Relaxed structures: Ag(001) on MoC(10−11) (tungsten carbide structure)

The metal film is strained to fit the substrate, and the learned potential PET-MAD placed it. DFT then relaxed the substrate's upper half and the film's two nearest planes, with the rest of the film rigid.

The interface (48 Ag, 45 C and 45 Mo atoms), relaxed in r2SCAN+rVV10:
138
Lattice="-5.0894 2.7121 0 -5.8754 -16.2725 0 0 0 27.413" pbc="T T F"
C -9.961 -13.174 5.5
C -5.915 -13.174 5.5
C -6.959 -10.462 5.5
C -8.002 -7.75 5.5
C -3.957 -7.75 5.5
C -5 -5.038 5.5
C -6.044 -2.326 5.5
C -1.998 -2.326 5.5
C -3.042 0.386 5.5
Mo -6.749 -15.053 5.747
Mo -7.793 -12.341 5.747
Mo -8.837 -9.629 5.747
Mo -4.791 -9.629 5.747
Mo -5.835 -6.916 5.747
Mo -6.878 -4.204 5.747
Mo -2.832 -4.204 5.747
Mo -3.876 -1.492 5.747
Mo -4.92 1.22 5.747
C -7.743 -13.878 7.317
C -8.786 -11.166 7.317
C -4.741 -11.166 7.317
C -5.784 -8.454 7.317
C -6.828 -5.742 7.317
C -2.782 -5.742 7.317
C -3.826 -3.03 7.317
C -4.869 -0.317 7.317
C -0.824 -0.317 7.317
Mo -9.787 -13.107 7.6
Mo -5.741 -13.108 7.6
Mo -6.785 -10.396 7.6
Mo -7.829 -7.683 7.6
Mo -3.783 -7.683 7.6
Mo -4.826 -4.971 7.6
Mo -5.87 -2.259 7.6
Mo -1.824 -2.259 7.6
Mo -2.868 0.453 7.6
C -5.682 -14.641 9.179
C -6.726 -11.929 9.179
C -7.769 -9.217 9.179
C -3.724 -9.217 9.179
C -4.767 -6.505 9.179
C -5.811 -3.793 9.179
C -1.765 -3.793 9.179
C -2.809 -1.081 9.179
C -3.853 1.631 9.179
Mo -7.693 -13.857 9.486
Mo -8.734 -11.143 9.49
Mo -4.688 -11.143 9.491
Mo -5.734 -8.434 9.493
Mo -6.778 -5.722 9.49
Mo -2.73 -5.721 9.486
Mo -3.773 -3.009 9.49
Mo -4.817 -0.298 9.489
Mo -0.773 -0.297 9.486
C -8.676 -12.681 11.072
C -4.63 -12.676 11.071
C -5.675 -9.959 11.089
C -6.722 -7.256 11.095
C -2.671 -7.258 11.065
C -3.714 -4.536 11.064
C -4.754 -1.831 11.088
C -0.716 -1.833 11.07
C -1.765 0.885 11.069
Mo -4.715 -6.482 11.35
Mo -5.629 -14.616 11.36
Mo -6.665 -11.907 11.364
Mo -7.703 -9.187 11.387
Mo -3.664 -9.19 11.375
Mo -5.747 -3.769 11.373
Mo -1.697 -3.766 11.373
Mo -2.748 -1.058 11.356
Mo -3.797 1.654 11.364
C -10.661 -13.424 12.89
C -6.594 -13.435 12.864
C -7.64 -10.739 12.912
C -8.685 -8.001 12.921
C -4.651 -8 12.877
C -5.68 -5.302 12.88
C -6.711 -2.582 12.903
C -2.67 -2.583 12.883
C -3.737 0.122 12.88
Mo -8.613 -12.664 13.177
Mo -4.575 -12.67 13.172
Mo -5.607 -9.965 13.204
Mo -6.627 -7.194 13.23
Mo -2.653 -7.197 13.174
Mo -3.658 -4.559 13.169
Mo -4.646 -1.802 13.211
Mo -0.661 -1.796 13.184
Mo -1.729 0.887 13.185
Ag -5.638 -15.581 15.219
Ag -7.762 -10.921 15.311
Ag -8.764 -7.79 15.316
Ag -6.552 -2.494 15.267
Ag -4.442 -6.276 15.383
Ag -8.265 -14.093 15.585
Ag -6.057 -8.649 15.646
Ag -3.773 -3.371 15.6
Ag -1.983 -1.129 15.564
Ag -4.583 -0.057 15.581
Ag -5.531 -12.724 15.678
Ag -7.192 -5.404 15.656
Ag -9.504 -11.882 17.545
Ag -1.511 -3.251 17.545
Ag -5.658 -10.685 17.59
Ag -8.224 -9.358 17.639
Ag -4.132 -8.281 17.636
Ag -2.84 -5.751 17.629
Ag -5.395 -4.396 17.629
Ag -5.058 1.911 17.629
Ag -4.04 -1.828 17.747
Ag -2.522 0.541 17.739
Ag -7.031 -13.216 17.836
Ag -6.691 -6.968 17.758
Ag -6.45 -15.135 19.735
Ag -8.995 -13.779 19.735
Ag -5.047 -12.649 19.735
Ag -7.592 -11.293 19.735
Ag -6.188 -8.807 19.735
Ag -8.733 -7.451 19.735
Ag -4.785 -6.321 19.735
Ag -7.33 -4.965 19.735
Ag -3.382 -3.835 19.735
Ag -5.926 -2.479 19.735
Ag -1.978 -1.349 19.735
Ag -4.523 0.007 19.735
Ag -7.021 -13.214 21.772
Ag -9.566 -11.858 21.772
Ag -5.618 -10.728 21.772
Ag -8.162 -9.372 21.772
Ag -4.214 -8.242 21.772
Ag -6.759 -6.886 21.772
Ag -2.811 -5.756 21.772
Ag -5.356 -4.4 21.772
Ag -1.408 -3.27 21.772
Ag -3.952 -1.914 21.772
Ag -2.549 0.572 21.772
Ag -5.094 1.928 21.772

The substrate's slab alone (45 C and 45 Mo atoms), relaxed in r2SCAN+rVV10:
90
Lattice="-5.0894 2.7121 0 -5.8754 -16.2725 0 0 0 27.413" pbc="T T F"
C -9.961 -13.174 5.5
C -5.915 -13.174 5.5
C -6.959 -10.462 5.5
C -8.002 -7.75 5.5
C -3.957 -7.75 5.5
C -5 -5.038 5.5
C -6.044 -2.326 5.5
C -1.998 -2.326 5.5
C -3.042 0.386 5.5
Mo -6.749 -15.053 5.747
Mo -7.793 -12.341 5.747
Mo -8.837 -9.629 5.747
Mo -4.791 -9.629 5.747
Mo -5.835 -6.916 5.747
Mo -6.878 -4.204 5.747
Mo -2.832 -4.204 5.747
Mo -3.876 -1.492 5.747
Mo -4.92 1.22 5.747
C -7.743 -13.878 7.317
C -8.786 -11.166 7.317
C -4.741 -11.166 7.317
C -5.784 -8.454 7.317
C -6.828 -5.742 7.317
C -2.782 -5.742 7.317
C -3.826 -3.03 7.317
C -4.869 -0.317 7.317
C -0.824 -0.317 7.317
Mo -9.787 -13.107 7.6
Mo -5.741 -13.108 7.6
Mo -6.785 -10.396 7.6
Mo -7.829 -7.683 7.6
Mo -3.783 -7.683 7.6
Mo -4.826 -4.971 7.6
Mo -5.87 -2.259 7.6
Mo -1.824 -2.259 7.6
Mo -2.868 0.453 7.6
C -5.682 -14.641 9.179
C -6.726 -11.929 9.179
C -7.769 -9.217 9.179
C -3.724 -9.217 9.179
C -4.767 -6.505 9.179
C -5.811 -3.793 9.179
C -1.765 -3.793 9.179
C -2.809 -1.081 9.179
C -3.853 1.631 9.179
Mo -7.686 -13.856 9.494
Mo -8.729 -11.144 9.494
Mo -4.684 -11.144 9.494
Mo -5.727 -8.432 9.494
Mo -6.771 -5.72 9.494
Mo -2.725 -5.72 9.494
Mo -3.769 -3.008 9.494
Mo -4.812 -0.296 9.494
Mo -0.767 -0.296 9.494
C -8.677 -12.681 11.086
C -4.631 -12.681 11.086
C -5.675 -9.969 11.086
C -6.719 -7.256 11.086
C -2.673 -7.256 11.086
C -3.717 -4.544 11.086
C -4.76 -1.832 11.086
C -0.714 -1.832 11.086
C -1.758 0.88 11.086
Mo -5.618 -14.617 11.363
Mo -6.661 -11.905 11.363
Mo -7.705 -9.193 11.363
Mo -3.659 -9.193 11.363
Mo -4.703 -6.481 11.363
Mo -5.746 -3.768 11.363
Mo -1.701 -3.768 11.363
Mo -2.744 -1.056 11.363
Mo -3.788 1.656 11.363
C -10.653 -13.441 12.938
C -6.608 -13.441 12.938
C -7.651 -10.728 12.938
C -8.695 -8.016 12.938
C -4.649 -8.016 12.938
C -5.693 -5.304 12.938
C -6.736 -2.592 12.938
C -2.691 -2.592 12.938
C -3.734 0.12 12.938
Mo -7.559 -15.365 13.158
Mo -8.603 -12.653 13.158
Mo -9.646 -9.941 13.158
Mo -5.601 -9.941 13.158
Mo -6.644 -7.229 13.158
Mo -7.688 -4.517 13.158
Mo -3.642 -4.517 13.158
Mo -4.686 -1.804 13.158
Mo -5.729 0.908 13.158

The strained film alone (48 Ag atoms), relaxed in r2SCAN+rVV10:
48
Lattice="-5.0894 2.7121 0 -5.8754 -16.2725 0 0 0 27.413" pbc="T T F"
Ag -6.483 -15.313 15.387
Ag -9.028 -13.957 15.387
Ag -5.08 -12.827 15.387
Ag -7.625 -11.471 15.387
Ag -6.221 -8.984 15.387
Ag -8.766 -7.628 15.387
Ag -4.818 -6.498 15.387
Ag -7.363 -5.142 15.387
Ag -3.415 -4.012 15.387
Ag -5.959 -2.656 15.387
Ag -2.011 -1.526 15.387
Ag -4.556 -0.17 15.387
Ag -7.053 -13.391 17.41
Ag -9.598 -12.035 17.41
Ag -5.65 -10.905 17.41
Ag -8.195 -9.549 17.41
Ag -4.247 -8.419 17.41
Ag -6.792 -7.063 17.41
Ag -2.843 -5.933 17.41
Ag -5.388 -4.577 17.41
Ag -1.44 -3.447 17.41
Ag -3.985 -2.091 17.41
Ag -2.581 0.395 17.41
Ag -5.126 1.751 17.41
Ag -6.481 -15.31 19.468
Ag -9.026 -13.954 19.468
Ag -5.078 -12.824 19.468
Ag -7.622 -11.468 19.468
Ag -6.219 -8.982 19.468
Ag -8.764 -7.625 19.468
Ag -4.816 -6.495 19.468
Ag -7.36 -5.139 19.468
Ag -3.412 -4.009 19.468
Ag -5.957 -2.653 19.468
Ag -2.009 -1.523 19.468
Ag -4.554 -0.167 19.468
Ag -7.052 -13.389 21.506
Ag -9.596 -12.033 21.506
Ag -5.648 -10.903 21.506
Ag -8.193 -9.547 21.506
Ag -4.245 -8.417 21.506
Ag -6.79 -7.061 21.506
Ag -2.841 -5.93 21.506
Ag -5.386 -4.574 21.506
Ag -1.438 -3.444 21.506
Ag -3.983 -2.088 21.506
Ag -2.579 0.398 21.506
Ag -5.124 1.754 21.506
